Relaxed surfaces of Sc13Ge16 (Cmcm)

Miller indices refer to the conventional cell with roughly a = 4.0 Å, b = 146.1 Å, c = 3.8 Å. A slab's termination, or an adsorbate's site, needn't be the most stable one. Unless it was free, the lattice is the bulk crystal's, which may come from another functional.

A (111) slab (128 Ge and 104 Sc atoms), relaxed in r2SCAN with the first 86 atoms held:
232
Lattice="5.497 0 0 -1.4546 73.0489 0 0 0 25.9716" pbc="T T F"
Ge 2.423 0.789 10.945
Sc 5.171 1.262 10.954
Sc 2.423 3.551 10.997
Ge 5.171 4.024 11.006
Ge 2.423 10.877 11.135
Sc 5.171 11.351 11.144
Sc 2.423 13.639 11.187
Ge 5.171 14.113 11.196
Ge 2.423 20.967 11.324
Sc -0.326 21.44 11.333
Sc 2.423 23.728 11.376
Ge -0.326 24.205 11.385
Ge 2.423 30.997 11.513
Sc -0.326 31.696 11.526
Sc 2.423 41.095 11.702
Ge -0.326 41.795 11.716
Ge 2.423 48.586 11.843
Sc -0.326 49.064 11.852
Sc 2.423 51.351 11.895
Ge -0.326 51.824 11.904
Ge 2.423 58.678 12.033
Sc -0.326 59.152 12.042
Sc 2.423 61.44 12.085
Ge -0.326 61.914 12.093
Ge 2.423 68.767 12.222
Sc -0.326 69.241 12.231
Sc 2.423 71.529 12.274
Ge -0.326 72.002 12.283
Ge 3.877 5.807 12.412
Sc 1.129 6.281 12.421
Sc 3.877 8.569 12.464
Ge 1.129 9.043 12.472
Ge 3.877 15.896 12.601
Sc 1.129 16.37 12.61
Sc 3.877 18.658 12.653
Ge 1.129 19.132 12.662
Ge 3.877 25.993 12.791
Sc 1.129 26.45 12.799
Sc 3.877 28.767 12.843
Ge 1.129 29.213 12.851
Ge 1.129 33.753 12.937
Ge 3.877 33.83 12.938
Ge 1.129 36.386 12.986
Ge 3.877 36.353 12.985
Ge 1.129 38.91 13.034
Ge 3.877 38.987 13.035
Ge 3.877 43.527 13.12
Sc 1.129 43.972 13.129
Sc 3.877 46.29 13.172
Ge 1.129 46.747 13.181
Ge 3.877 53.608 13.31
Sc 1.129 54.082 13.319
Sc 3.877 56.37 13.361
Ge 1.129 56.844 13.37
Ge 3.877 63.697 13.499
Sc 1.129 64.17 13.508
Sc 3.877 66.459 13.551
Ge 1.129 66.932 13.56
Ge 5.332 0.737 13.689
Sc 2.583 1.21 13.698
Sc 5.332 3.499 13.741
Ge 2.583 3.972 13.749
Ge -0.165 10.826 13.878
Sc 2.583 11.3 13.887
Sc -0.165 13.588 13.93
Ge 2.583 14.061 13.939
Ge -0.165 20.915 14.068
Sc 2.583 21.389 14.077
Sc -0.165 23.676 14.12
Ge 2.583 24.154 14.128
Ge -0.165 30.945 14.256
Sc 2.583 31.645 14.269
Sc -0.165 41.043 14.446
Ge 2.583 41.743 14.459
Ge -0.165 48.534 14.586
Sc 2.583 49.012 14.595
Sc -0.165 51.3 14.638
Ge 2.583 51.773 14.647
Ge -0.165 58.627 14.776
Sc 2.583 59.1 14.785
Sc -0.165 61.388 14.828
Ge 2.583 61.862 14.837
Ge -0.165 68.716 14.966
Sc 2.583 69.189 14.974
Sc -0.165 71.478 15.017
Ge 2.583 71.951 15.026
Ge 3.678 43.556 7.595
Ge 1.106 34.226 7.656
Ge 3.781 34.187 7.692
Ge 0.952 46.959 7.661
Ge 2.465 36.511 7.762
Sc 0.835 44.164 7.795
Sc 3.631 46.323 7.827
Ge 3.669 53.612 7.77
Ge 0.917 57.052 7.836
Sc 0.844 54.266 7.99
Sc 3.589 56.39 8.029
Ge 3.663 63.699 7.96
Ge 0.914 67.139 8.025
Ge 5.117 0.736 8.135
Ge 2.369 4.181 8.2
Sc 0.838 64.352 8.179
Sc 3.586 66.478 8.218
Sc 2.291 1.392 8.335
Ge 5.118 10.826 8.325
Sc 5.04 3.518 8.375
Ge 2.37 14.271 8.39
Sc 2.292 11.482 8.524
Ge -0.377 20.92 8.514
Sc 5.041 13.609 8.564
Ge 2.377 24.371 8.578
Sc 2.295 21.577 8.714
Ge -0.4 30.996 8.685
Sc -0.447 23.703 8.754
Sc 2.361 31.804 8.842
Ge 2.219 41.884 8.79
Ge -0.524 48.623 8.879
Ge 2.212 51.913 8.931
Sc -0.538 41.263 9.083
Sc 2.219 49.095 9.148
Ge -0.542 58.707 9.061
Ge 2.205 61.999 9.124
Sc -0.538 51.43 9.189
Sc 2.203 59.179 9.336
Ge -0.544 68.794 9.251
Ge 2.206 72.087 9.304
Ge 0.912 5.834 9.432
Sc -0.547 61.516 9.38
Ge 3.661 9.128 9.493
Sc 2.2 69.268 9.525
Ge 0.913 15.925 9.62
Sc -0.546 71.605 9.564
Sc 3.657 6.308 9.707
Ge 3.663 19.22 9.684
Sc 0.908 8.645 9.752
Ge 0.928 26.03 9.808
Sc 3.657 16.398 9.898
Sc 0.91 18.734 9.94
Ge 3.686 29.322 9.895
Ge 0.954 36.366 9.886
Sc 3.676 26.487 10.082
Sc 0.928 28.87 10.118
Ge 3.797 36.416 10.102
Ge 1.004 33.836 10.235
Ge 3.797 33.754 10.242
Ge 3.803 38.945 10.411
Ge 0.965 38.987 10.425
Ge 1.009 43.551 10.425
Sc 3.714 44.056 10.393
Sc 0.96 46.335 10.441
Ge 3.739 46.816 10.488
Ge 0.978 53.643 10.615
Sc 3.706 54.15 10.577
Sc 0.956 56.406 10.619
Ge 3.726 56.911 10.676
Ge 0.976 63.732 10.804
Sc 3.703 64.238 10.766
Sc 0.955 66.495 10.809
Ge 3.724 67 10.865
Ge 1.282 5.74 15.107
Sc 4.052 6.245 15.163
Sc 1.303 8.501 15.206
Ge 4.03 9.008 15.168
Ge 1.281 15.829 15.296
Sc 4.05 16.334 15.353
Sc 1.3 18.589 15.395
Ge 4.028 19.096 15.356
Ge 1.267 25.924 15.484
Sc 4.046 26.404 15.53
Ge 3.997 29.189 15.547
Ge 4.041 33.753 15.547
Sc 1.293 28.684 15.579
Ge 1.203 33.795 15.561
Ge 4.002 38.904 15.736
Ge 1.21 38.986 15.73
Ge 1.209 36.323 15.87
Sc 4.078 43.869 15.853
Sc 1.33 46.253 15.889
Sc 4.096 54.005 16.031
Ge 4.052 36.374 16.086
Ge 1.32 43.418 16.076
Sc 1.349 56.342 16.074
Ge 4.078 46.71 16.164
Sc 4.098 64.095 16.22
Ge 1.344 53.519 16.288
Sc 1.349 66.432 16.264
Sc 0.055 1.135 16.408
Sc 2.806 3.472 16.447
Ge 4.093 56.814 16.352
Ge 1.345 63.612 16.479
Ge 4.094 66.905 16.54
Sc 0.056 11.224 16.592
Sc 2.804 13.561 16.636
Ge 2.8 0.653 16.667
Ge 0.054 3.946 16.721
Ge 2.801 10.741 16.848
Sc 0.047 21.31 16.782
Sc 2.787 23.644 16.824
Ge 0.051 14.033 16.91
Sc 0.047 31.477 16.889
Ge 2.794 20.827 17.04
Ge 0.033 24.117 17.093
Sc 2.645 40.936 17.129
Ge 2.787 30.855 17.182
Sc -0.043 49.037 17.217
Ge -0.091 41.744 17.286
Sc 2.711 51.163 17.257
Ge 2.629 48.369 17.393
Sc -0.034 59.131 17.407
Sc 2.714 61.258 17.447
Ge -0.114 51.82 17.457
Ge 2.637 58.468 17.582
Ge -0.112 61.914 17.647
Sc -0.034 69.222 17.597
Sc 2.715 71.347 17.636
Sc 1.42 6.262 17.753
Sc 4.168 8.387 17.793
Ge 2.637 68.558 17.772
Ge -0.111 72.004 17.837
Ge 4.092 5.601 17.947
Sc 1.417 16.349 17.942
Ge 1.343 9.041 18.011
Sc 4.162 18.474 17.982
Ge 4.089 15.688 18.136
Sc 1.376 26.417 18.145
Ge 1.337 19.128 18.201
Sc 4.171 28.575 18.177
Ge 2.541 36.229 18.209
Ge 4.054 25.781 18.311
Ge 3.901 38.514 18.316
Ge 1.225 38.553 18.279
Ge 1.328 29.183 18.376

A (021) slab (96 Ge and 78 Sc atoms), relaxed in r2SCAN with the first 72 atoms held:
174
Lattice="3.9989 0 0 1.9995 73.1333 0 0 0 27.5263" pbc="T T F"
Ge 1.999 10.64 11.505
Ge 1.999 46.591 11.473
Sc 1.999 13.399 11.648
Sc 3.999 48.88 11.592
Ge 3.999 51.637 11.734
Ge 3.999 15.679 11.765
Sc 3.999 18.437 11.908
Sc 1.999 53.918 11.852
Ge 1.999 20.718 12.026
Ge 1.999 56.676 11.994
Sc 3.999 58.956 12.112
Sc 1.999 23.476 12.168
Ge 3.999 25.764 12.286
Ge 3.999 61.715 12.254
Sc 3.999 28.535 12.429
Sc 1.999 63.995 12.372
Ge 1.999 30.736 12.543
Ge 1.999 66.753 12.515
Sc 3.999 69.033 12.632
Ge 3.999 33.592 12.69
Ge 3.999 36.112 12.821
Ge 3.999 71.792 12.775
Sc 3.999 0.939 12.893
Ge 3.999 3.697 13.035
Ge 3.999 38.743 12.957
Sc 1.999 40.823 13.064
Sc 1.999 5.978 13.153
Ge 3.999 43.278 13.191
Ge 1.999 8.736 13.295
Sc 3.999 46.038 13.333
Sc 3.999 11.017 13.413
Ge 1.999 48.305 13.45
Ge 3.999 13.775 13.555
Sc 1.999 51.067 13.593
Sc 1.999 16.055 13.673
Ge 3.999 53.347 13.711
Ge 1.999 18.814 13.816
Sc 3.999 21.094 13.933
Sc 3.999 56.106 13.853
Ge 1.999 58.386 13.971
Ge 3.999 23.856 14.076
Sc 1.999 61.144 14.113
Sc 1.999 26.123 14.193
Ge 3.999 63.424 14.231
Ge 1.999 28.883 14.336
Sc 3.999 66.183 14.374
Sc 3.999 31.338 14.462
Ge 1.999 68.463 14.491
Ge 1.999 33.417 14.57
Sc 1.999 71.222 14.634
Ge 1.999 36.048 14.706
Ge 1.999 0.369 14.752
Ge 1.999 38.569 14.836
Sc 1.999 3.128 14.894
Ge 3.999 5.407 15.012
Ge 3.999 41.424 14.983
Sc 1.999 43.626 15.097
Sc 3.999 8.166 15.154
Ge 1.999 46.397 15.24
Ge 1.999 10.446 15.272
Sc 1.999 13.204 15.414
Sc 3.999 48.685 15.358
Ge 3.999 15.484 15.532
Ge 3.999 51.443 15.501
Sc 1.999 53.724 15.618
Sc 3.999 18.243 15.675
Ge 1.999 20.524 15.792
Ge 1.999 56.482 15.761
Sc 1.999 23.281 15.935
Sc 3.999 58.762 15.879
Ge 3.999 61.52 16.021
Ge 3.999 25.57 16.053
Ge 3.999 42.296 7.277
Sc 1.999 44.146 7.595
Ge 1.999 47.128 7.565
Ge 3.999 52.138 7.822
Sc 3.999 49.135 7.866
Sc 1.999 54.155 8.118
Ge 1.999 57.167 8.084
Ge 3.999 62.205 8.345
Sc 3.999 59.187 8.378
Sc 1.999 64.224 8.639
Ge 1.999 67.244 8.606
Ge 3.999 33.867 8.715
Sc 3.999 69.264 8.9
Ge 3.999 72.285 8.865
Ge 3.999 4.19 9.125
Ge 3.999 38.906 9.114
Sc 1.999 41.126 9.141
Sc 3.999 1.17 9.159
Ge 3.999 36.359 9.344
Sc 1.999 6.21 9.422
Ge 1.999 9.237 9.407
Ge 3.999 43.503 9.431
Sc 3.999 46.309 9.514
Ge 1.999 48.526 9.649
Sc 3.999 11.242 9.707
Ge 3.999 14.242 9.695
Sc 1.999 51.328 9.768
Ge 3.999 53.549 9.904
Sc 1.999 16.25 9.97
Ge 1.999 19.274 9.956
Sc 3.999 56.357 10.028
Sc 3.999 21.29 10.231
Ge 3.999 24.317 10.218
Ge 1.999 58.585 10.163
Sc 1.999 61.393 10.287
Ge 1.999 33.549 10.351
Ge 3.999 63.623 10.425
Sc 1.999 26.319 10.472
Ge 1.999 29.3 10.468
Sc 3.999 66.433 10.546
Sc 3.999 31.559 10.704
Ge 1.999 68.665 10.682
Sc 1.999 71.472 10.805
Ge 1.999 0.57 10.943
Ge 1.999 38.8 10.87
Ge 1.999 36.212 10.965
Sc 1.999 3.377 11.065
Ge 3.999 5.606 11.204
Ge 3.999 41.628 11.174
Sc 3.999 8.409 11.331
Sc 1.999 43.869 11.339
Sc 3.999 28.292 16.187
Sc 1.999 63.752 16.195
Ge 1.999 66.555 16.323
Ge 1.999 30.533 16.353
Sc 3.999 68.784 16.461
Ge 3.999 35.948 16.561
Ge 3.999 71.591 16.584
Sc 3.999 0.689 16.722
Ge 3.999 33.361 16.656
Ge 3.999 3.495 16.844
Sc 1.999 40.601 16.822
Sc 1.999 5.728 16.98
Ge 1.999 8.538 17.102
Ge 3.999 42.861 17.059
Sc 3.999 45.841 17.054
Sc 3.999 10.768 17.239
Ge 3.999 38.611 17.176
Ge 1.999 47.843 17.308
Sc 1.999 50.871 17.295
Ge 3.999 13.576 17.363
Sc 1.999 15.803 17.498
Ge 1.999 18.612 17.622
Ge 3.999 52.887 17.57
Sc 3.999 55.911 17.556
Sc 3.999 20.833 17.758
Ge 1.999 57.919 17.832
Sc 1.999 60.919 17.82
Ge 3.999 23.634 17.877
Sc 1.999 25.852 18.013
Ge 1.999 28.658 18.095
Ge 3.999 62.924 18.12
Sc 3.999 65.951 18.104
Ge 1.999 35.802 18.182
Sc 3.999 31.035 18.385
Ge 1.999 33.255 18.413
Ge 1.999 67.97 18.402
Sc 1.999 70.991 18.367
Sc 1.999 2.897 18.627
Ge 3.999 73.009 18.662
Ge 1.999 38.293 18.812
Ge 3.999 4.917 18.921
Sc 3.999 7.937 18.887
Sc 1.999 12.973 19.148
Ge 1.999 9.956 19.181
Ge 3.999 14.993 19.442
Sc 3.999 18.006 19.408
Ge 1.999 20.023 19.705
Sc 1.999 23.026 19.66
Sc 3.999 28.015 19.932
Ge 3.999 25.033 19.961
Ge 1.999 29.864 20.25

A (021) slab (96 Ge and 78 Sc atoms), relaxed in r2SCAN with the first 66 atoms held:
174
Lattice="3.9989 0 0 1.9995 73.1333 0 0 0 26.1439" pbc="T T F"
Sc 1.999 13.399 10.956
Ge 3.999 51.637 11.043
Ge 3.999 15.679 11.074
Sc 3.999 18.437 11.217
Sc 1.999 53.918 11.161
Ge 1.999 20.718 11.334
Ge 1.999 56.676 11.303
Sc 3.999 58.956 11.421
Sc 1.999 23.476 11.477
Ge 3.999 25.764 11.595
Ge 3.999 61.715 11.563
Sc 3.999 28.535 11.738
Sc 1.999 63.995 11.681
Ge 1.999 66.753 11.823
Ge 1.999 30.736 11.852
Sc 3.999 69.033 11.941
Ge 3.999 33.592 11.999
Ge 3.999 36.112 12.129
Ge 3.999 71.792 12.084
Sc 3.999 0.939 12.201
Ge 3.999 3.697 12.344
Ge 3.999 38.743 12.265
Sc 1.999 40.823 12.373
Sc 1.999 5.978 12.462
Ge 3.999 43.278 12.499
Ge 1.999 8.736 12.604
Sc 3.999 46.038 12.642
Sc 3.999 11.017 12.722
Ge 1.999 48.305 12.759
Ge 3.999 13.775 12.864
Sc 1.999 51.067 12.902
Sc 1.999 16.055 12.982
Ge 3.999 53.347 13.019
Ge 1.999 18.814 13.124
Sc 3.999 21.094 13.242
Sc 3.999 56.106 13.162
Ge 1.999 58.386 13.28
Ge 3.999 23.856 13.385
Sc 1.999 61.144 13.422
Sc 1.999 26.123 13.502
Ge 3.999 63.424 13.54
Ge 1.999 28.883 13.644
Sc 3.999 66.183 13.682
Sc 3.999 31.338 13.771
Ge 1.999 68.463 13.8
Ge 1.999 33.417 13.879
Sc 1.999 71.222 13.943
Ge 1.999 36.048 14.014
Ge 1.999 0.369 14.06
Ge 1.999 38.569 14.145
Sc 1.999 3.128 14.203
Ge 3.999 5.407 14.32
Ge 3.999 41.424 14.292
Sc 1.999 43.626 14.406
Sc 3.999 8.166 14.463
Ge 1.999 46.397 14.549
Ge 1.999 10.446 14.581
Sc 1.999 13.204 14.723
Sc 3.999 48.685 14.667
Ge 3.999 15.484 14.841
Ge 3.999 51.443 14.809
Sc 1.999 53.724 14.927
Sc 3.999 18.243 14.983
Ge 1.999 20.524 15.101
Ge 1.999 56.482 15.07
Sc 3.999 58.762 15.187
Sc 3.999 18.886 7.432
Ge 1.999 57.328 7.423
Ge 1.999 20.766 7.453
Ge 3.999 34.013 7.645
Ge 3.999 25.689 7.674
Sc 3.999 59.227 7.718
Ge 3.999 62.23 7.66
Sc 1.999 23.681 7.753
Ge 1.999 30.534 7.817
Ge 1.999 67.252 7.914
Sc 3.999 28.615 8.048
Sc 1.999 64.244 7.955
Sc 3.999 69.27 8.209
Ge 3.999 72.284 8.174
Ge 3.999 4.181 8.433
Sc 3.999 1.167 8.467
Ge 3.999 38.879 8.476
Ge 3.999 43.322 8.566
Sc 1.999 6.2 8.729
Ge 1.999 9.209 8.695
Sc 1.999 41.08 8.684
Ge 1.999 32.981 8.775
Ge 3.999 36.316 8.8
Ge 1.999 48.26 8.823
Sc 3.999 46.239 8.872
Sc 3.999 11.219 9.005
Ge 3.999 14.164 9.017
Ge 3.999 53.263 9.133
Sc 1.999 16.145 9.212
Sc 1.999 51.273 9.183
Sc 3.999 56.277 9.25
Ge 1.999 18.949 9.292
Sc 3.999 21.276 9.459
Ge 1.999 58.607 9.542
Ge 3.999 24.06 9.591
Sc 1.999 61.419 9.605
Sc 1.999 26.281 9.696
Ge 3.999 63.64 9.737
Ge 1.999 29.095 9.865
Sc 3.999 31.451 9.943
Sc 3.999 66.442 9.857
Ge 1.999 68.668 9.992
Sc 1.999 71.473 10.115
Ge 1.999 38.872 10.235
Ge 1.999 0.569 10.252
Sc 1.999 3.372 10.375
Ge 1.999 36.436 10.36
Ge 3.999 5.598 10.512
Ge 3.999 41.725 10.508
Sc 3.999 8.395 10.639
Sc 1.999 43.856 10.611
Ge 1.999 46.634 10.742
Ge 1.999 10.608 10.781
Sc 3.999 48.853 10.833
Sc 1.999 23.307 15.311
Ge 3.999 25.526 15.402
Ge 3.999 61.553 15.363
Sc 3.999 28.305 15.533
Sc 1.999 63.766 15.505
Ge 1.999 30.436 15.636
Ge 1.999 66.563 15.632
Ge 3.999 35.725 15.784
Sc 3.999 68.788 15.769
Ge 3.999 33.289 15.909
Ge 3.999 71.592 15.892
Sc 3.999 0.688 16.029
Ge 3.999 3.492 16.152
Sc 1.999 40.71 16.201
Sc 1.999 5.719 16.287
Ge 3.999 43.065 16.279
Ge 1.999 8.521 16.406
Sc 3.999 45.88 16.447
Sc 3.999 10.741 16.539
Ge 3.999 13.554 16.602
Ge 1.999 48.1 16.553
Sc 1.999 50.885 16.685
Sc 1.999 15.884 16.894
Ge 3.999 53.212 16.851
Sc 3.999 56.016 16.932
Ge 1.999 18.898 17.011
Sc 3.999 20.888 16.961
Ge 1.999 57.997 17.127
Sc 1.999 60.942 17.139
Ge 3.999 23.901 17.321
Sc 1.999 25.922 17.272
Ge 1.999 35.845 17.344
Ge 3.999 39.18 17.369
Ge 3.999 62.952 17.449
Sc 3.999 65.96 17.415
Sc 3.999 31.081 17.46
Ge 1.999 28.838 17.578
Ge 1.999 33.281 17.668
Ge 1.999 67.98 17.711
Sc 1.999 70.994 17.677
Sc 1.999 2.891 17.935
Ge 3.999 73.01 17.97
Sc 1.999 43.546 18.096
Ge 3.999 4.909 18.23
Sc 3.999 7.917 18.189
Ge 3.999 41.627 18.326
Sc 1.999 12.934 18.426
Sc 3.999 48.48 18.391
Ge 1.999 9.931 18.484
Ge 1.999 38.148 18.499
Ge 1.999 46.471 18.47
Ge 3.999 14.833 18.721
Ge 3.999 51.394 18.691
Sc 1.999 53.274 18.712
